Relaxed surfaces of Sc3AsS3 (P41)

Miller indices refer to the conventional cell with roughly a = 7.5 Å, c = 10.6 Å. A slab's termination, or an adsorbate's site, needn't be the most stable one. Unless it was free, the lattice is the bulk crystal's, which may come from another functional.

A (110) slab (8 As, 24 S and 24 Sc atoms), relaxed in r2SCAN:
56
Lattice="10.5348 0 0 0 10.7246 0 0 0 22.9409" pbc="T T F"
As 9.231 2.634 7.115
S 1.296 0.016 7.237
As 1.31 5.341 7.403
S 6.609 0.133 7.543
S 3.942 2.514 7.524
S 6.682 5.17 7.54
S 9.335 8.129 7.533
S 3.817 8.219 7.534
Sc 9.187 5.336 7.593
Sc 9.271 0.047 7.692
Sc 1.278 2.686 7.655
Sc 6.646 2.694 7.668
Sc 1.333 8.025 7.651
Sc 3.892 10.692 7.663
Sc 6.617 5.382 10.037
Sc 3.924 8.043 10.037
Sc 3.912 2.679 10.116
Sc 1.262 5.36 10.085
S 9.21 5.479 10.086
S 1.322 7.921 10.131
As 6.584 8.032 10.11
Sc 6.607 10.701 10.126
S 6.531 2.692 10.184
S 1.35 2.802 10.158
S 3.944 5.379 10.217
Sc 9.251 8.053 10.151
S 9.181 10.634 10.175
As 3.883 10.713 10.216
S 6.591 0.017 12.724
As 6.652 5.351 12.724
S 9.213 2.559 12.81
Sc 1.283 2.691 12.79
As 3.95 2.67 12.831
S 1.354 5.272 12.766
Sc 3.928 5.338 12.815
Sc 6.623 8.042 12.824
S 4.003 8.054 12.757
S 9.185 8.164 12.783
Sc 3.917 0.02 12.904
S 1.325 0.116 12.855
Sc 6.61 2.681 12.904
Sc 9.273 10.722 12.856
Sc 1.264 5.409 15.248
Sc 9.202 2.663 15.289
Sc 6.642 5.33 15.278
Sc 9.257 8.048 15.286
Sc 3.888 8.056 15.273
Sc 1.348 10.699 15.348
S 1.2 2.766 15.408
S 6.718 2.857 15.407
S 3.926 5.496 15.398
S 6.593 7.876 15.417
S 3.853 10.532 15.401
As 9.225 10.704 15.538
S 9.239 5.378 15.704
As 1.304 7.997 15.825

A (110) slab (8 As, 24 S and 24 Sc atoms), relaxed in r2SCAN:
56
Lattice="10.5348 0 0 0 10.7246 0 0 0 22.9201" pbc="T T F"
S 3.954 5.554 7.223
S 6.609 7.794 7.205
As 1.297 8.005 7.354
As 9.21 10.714 7.388
S 1.228 2.708 7.505
S 6.676 2.908 7.506
S 9.229 5.382 7.528
S 3.866 10.546 7.516
Sc 9.178 2.658 7.603
Sc 1.478 5.338 7.619
Sc 9.098 8.093 7.639
Sc 1.356 10.718 7.576
Sc 6.413 5.381 7.732
Sc 4.07 8.041 7.679
Sc 4.016 0.001 10.011
Sc 6.531 2.688 9.991
S 1.319 0.007 10.078
Sc 9.159 0.015 10.075
Sc 1.352 2.688 10.129
Sc 1.352 8.021 10.144
S 6.585 0.128 10.203
S 3.941 2.56 10.221
As 9.215 2.666 10.229
As 1.388 5.343 10.177
S 6.622 5.256 10.217
Sc 9.2 5.351 10.172
S 9.277 8.07 10.151
S 3.905 8.15 10.178
S 1.362 2.788 12.742
S 9.217 5.49 12.717
S 1.326 7.922 12.699
As 6.587 8.028 12.692
S 9.18 10.618 12.703
As 3.88 10.705 12.743
Sc 6.602 10.714 12.748
Sc 3.915 2.659 12.777
S 6.525 2.707 12.769
S 3.949 5.369 12.842
Sc 6.643 5.377 12.845
Sc 3.915 8.05 12.791
Sc 1.251 5.363 12.909
Sc 9.272 8.05 12.929
Sc 9.389 0.019 15.188
Sc 1.198 2.679 15.241
Sc 6.704 2.731 15.281
Sc 3.912 5.356 15.344
Sc 6.624 8.02 15.317
Sc 3.789 10.7 15.301
S 6.573 0.02 15.392
S 1.402 5.184 15.404
S 4.04 8.07 15.415
S 9.127 8.271 15.414
As 6.592 5.351 15.532
As 3.971 2.643 15.566
S 1.313 0.191 15.697
S 9.194 2.432 15.715

A (001) slab (4 As, 12 S and 12 Sc atoms), relaxed in r2SCAN with the first 14 atoms held:
28
Lattice="7.4493 0 0 0 7.4493 0 0 0 23.1962" pbc="T T F"
S 7.423 1.901 10.131
Sc 5.627 3.728 10.247
As 3.682 5.629 10.235
S 3.777 1.908 10.288
Sc 1.821 3.729 10.271
Sc 5.656 7.429 10.262
S 7.418 5.544 10.384
S 5.548 7.423 12.812
As 1.821 3.682 12.916
Sc 3.722 5.627 12.928
Sc 0.02 5.656 12.943
Sc 3.72 1.821 12.952
S 5.541 3.777 12.969
S 1.905 7.418 13.065
S 1.997 0.152 7.099
As 5.57 3.723 7.46
S 5.544 0.05 7.685
Sc 0.021 1.831 7.662
Sc 3.706 1.846 7.732
S 1.9 3.669 7.685
Sc 3.658 5.63 7.659
Sc 1.8 0.108 15.528
Sc 5.649 3.646 15.482
Sc 1.876 3.725 15.515
S 0.042 5.56 15.538
As 3.788 1.82 15.639
S 3.687 5.507 15.616
S 0.13 2.009 16.061

A (210) slab (16 As, 48 S and 48 Sc atoms), relaxed in r2SCAN:
112
Lattice="10.7246 0 0 0 16.657 0 0 0 28.3321" pbc="T T F"
S 2.405 11.047 7.51
S 8.282 11.032 7.54
S 5.708 5.348 7.807
Sc 10.712 11.279 7.823
S 10.683 13.678 8.069
As 5.334 13.406 8.245
S 10.467 5.015 8.346
Sc 2.709 13.38 8.5
Sc 7.956 13.354 8.477
Sc 7.957 5.097 8.583
As 2.642 16 8.786
Sc 5.342 7.317 9.11
As 8.082 7.589 9.103
Sc 0.052 7.324 9.246
S 2.689 7.501 9.18
S 8.086 15.771 9.196
Sc 5.342 15.86 9.3
Sc 0.043 15.832 9.357
Sc 2.692 10.003 9.832
Sc 8.065 10.081 9.898
S 0.128 1.622 10.012
As 0.009 9.96 10.017
S 5.393 9.963 9.982
Sc 2.735 1.585 10.118
S 5.201 1.583 10.055
Sc 10.715 4.079 10.714
S 2.543 4.113 10.847
S 2.799 12.443 10.817
Sc 5.348 12.547 10.809
S 7.914 12.52 10.817
S 8.124 4.22 10.895
Sc 2.71 6.615 11.646
As 5.362 6.589 11.622
S 0.031 6.657 11.634
S 5.462 15.012 11.646
Sc 8.04 6.67 11.714
Sc 8.03 14.969 11.705
S 10.625 15.036 11.699
Sc 5.373 0.82 12.448
Sc 10.684 0.841 12.492
S 2.683 0.865 12.539
As 8.018 0.866 12.473
As 2.674 9.148 12.489
S 8.082 9.119 12.471
Sc 5.356 9.192 12.476
Sc 0.036 9.199 12.581
Sc 2.651 3.385 13.303
Sc 8.053 3.385 13.317
As 10.691 3.394 13.331
S 5.245 11.609 13.291
Sc 2.694 11.68 13.281
S 5.381 3.321 13.408
S 0.129 11.625 13.412
S 2.817 5.784 14.127
S 7.924 5.858 14.118
Sc 0.007 14.102 14.142
Sc 5.369 5.886 14.19
S 2.562 14.13 14.215
S 8.18 14.204 14.205
S 0.019 0.01 14.924
S 5.491 8.364 14.92
S 10.607 8.379 15.041
Sc 2.691 16.603 15.016
As 5.329 16.594 15.001
Sc 8.014 16.603 15.029
Sc 8.056 8.309 15.051
Sc 5.322 2.49 15.84
S 8.045 2.466 15.793
Sc 5.398 10.789 15.751
As 8.036 10.841 15.843
Sc 0.011 2.512 15.884
As 2.656 2.465 15.859
Sc 10.718 10.796 15.856
S 2.72 10.87 15.861
Sc 2.667 5.019 16.627
S 5.263 4.953 16.633
Sc 2.677 13.318 16.618
S 0.1 4.977 16.686
S 5.393 13.332 16.698
As 0 13.399 16.71
Sc 8.072 13.373 16.686
S 2.761 15.769 17.437
Sc 10.71 7.441 17.523
S 2.552 7.468 17.515
S 8.161 7.545 17.516
S 7.905 15.875 17.486
Sc 5.353 15.91 17.618
Sc 8.097 1.746 18.214
S 5.49 1.71 18.32
S 10.564 1.748 18.277
S 0.03 10.026 18.35
As 5.371 10.028 18.316
Sc 2.702 9.907 18.434
Sc 8.054 9.986 18.5
Sc 10.704 4.128 19.032
Sc 5.405 4.156 18.975
S 2.724 4.217 19.136
Sc 5.414 12.665 19.086
As 2.72 12.399 19.229
S 8.052 12.487 19.152
Sc 10.704 12.671 19.222
As 8.004 3.988 19.546
Sc 2.595 14.892 19.749
Sc 8.072 6.608 19.832
Sc 2.594 6.635 19.855
S 5.105 14.973 19.986
As 10.696 6.583 20.087
S 5.32 6.31 20.263
Sc 5.349 8.709 20.509
S 0.345 14.64 20.525
S 7.768 8.941 20.822
S 2.92 8.956 20.792

A (120) slab (16 As, 48 S and 48 Sc atoms), relaxed in r2SCAN:
112
Lattice="10.7246 0 0 0 16.657 0 0 0 28.3679" pbc="T T F"
S 8.272 8.89 7.56
S 2.413 9.022 7.568
Sc 10.709 8.748 7.846
S 4.92 14.56 7.785
As 0.01 6.257 7.901
S 0.28 14.951 8.335
S 5.446 6.511 8.408
Sc 2.728 6.638 8.422
Sc 8.088 6.579 8.547
Sc 2.739 14.817 8.636
S 8.049 4.022 8.913
As 2.698 4.083 9.141
As 8.025 12.572 9.066
Sc 5.402 12.653 9.193
S 2.619 12.439 9.29
Sc 10.633 12.648 9.269
Sc 0.05 4.142 9.352
Sc 5.364 4.158 9.371
Sc 8.004 10.002 9.838
Sc 2.677 9.897 9.942
As 5.319 10.009 9.863
S 10.577 1.685 10.023
S 10.705 10.102 9.99
Sc 7.989 1.747 10.114
S 5.52 1.773 10.059
Sc 10.722 15.867 10.713
S 2.797 7.455 10.78
Sc 5.377 7.495 10.847
S 7.947 7.541 10.84
S 2.607 15.758 10.907
S 8.172 15.886 10.86
Sc 8.027 13.377 11.631
S 0.136 4.957 11.705
Sc 2.707 5.03 11.671
S 5.26 5 11.706
S 5.365 13.277 11.694
Sc 2.635 13.309 11.785
As 10.676 13.365 11.78
S 8.048 10.789 12.389
Sc 0.023 2.501 12.496
Sc 5.381 2.502 12.463
As 8.054 2.581 12.534
As 2.635 10.737 12.526
Sc 5.341 10.788 12.491
S 2.723 2.512 12.602
Sc 10.704 10.814 12.606
S 0.053 0.06 13.293
Sc 8.048 8.309 13.325
S 5.484 8.382 13.299
Sc 2.715 16.608 13.342
As 5.362 16.633 13.31
Sc 8.054 16.604 13.313
S 10.6 8.371 13.431
Sc 0.021 5.853 14.122
S 7.918 14.196 14.14
S 2.555 5.792 14.228
S 8.175 5.854 14.214
S 2.813 14.134 14.154
Sc 5.383 14.135 14.246
S 5.237 11.618 14.937
Sc 8.077 3.381 15.026
Sc 2.686 11.679 15.043
S 5.416 3.272 15.074
As -0.001 3.356 15.058
Sc 2.692 3.385 15.055
S 0.121 11.607 15.069
As 2.691 0.75 15.834
S 8.085 0.819 15.766
Sc 5.341 9.175 15.762
As 7.997 9.251 15.842
Sc 0.018 0.829 15.905
Sc 5.386 0.831 15.871
Sc 10.703 9.201 15.877
S 2.686 9.199 15.979
As 5.313 6.623 16.588
Sc 7.998 6.679 16.583
Sc 2.664 6.611 16.737
S 0.003 6.712 16.674
S 5.499 15.031 16.663
Sc 8.069 14.958 16.697
S 10.622 14.988 16.662
S 2.809 4.103 17.508
S 7.97 4.23 17.461
S 2.585 12.447 17.528
Sc 0.015 12.493 17.521
S 8.16 12.533 17.588
Sc 5.36 4.121 17.655
S 0.158 1.559 18.309
Sc 2.626 1.584 18.254
S 5.215 1.646 18.345
S 5.343 9.887 18.378
Sc 8.039 10.091 18.426
Sc 2.641 9.986 18.53
As 10.681 9.98 18.505
Sc 0.002 15.83 18.997
Sc 5.413 15.846 19.016
Sc 5.271 7.34 19.099
S 7.981 7.549 19.077
Sc 0.04 7.336 19.174
As 8.06 15.905 19.227
As 2.663 7.417 19.302
S 2.686 15.967 19.455
Sc 8.101 5.171 19.732
Sc 2.726 13.41 19.82
Sc 8.09 13.35 19.946
S 5.642 5.037 20.033
S 0.083 13.477 19.96
Sc 5.347 11.24 20.522
As 5.373 13.731 20.467
S 10.282 5.428 20.583
S 7.775 10.966 20.8
S 2.909 11.099 20.808
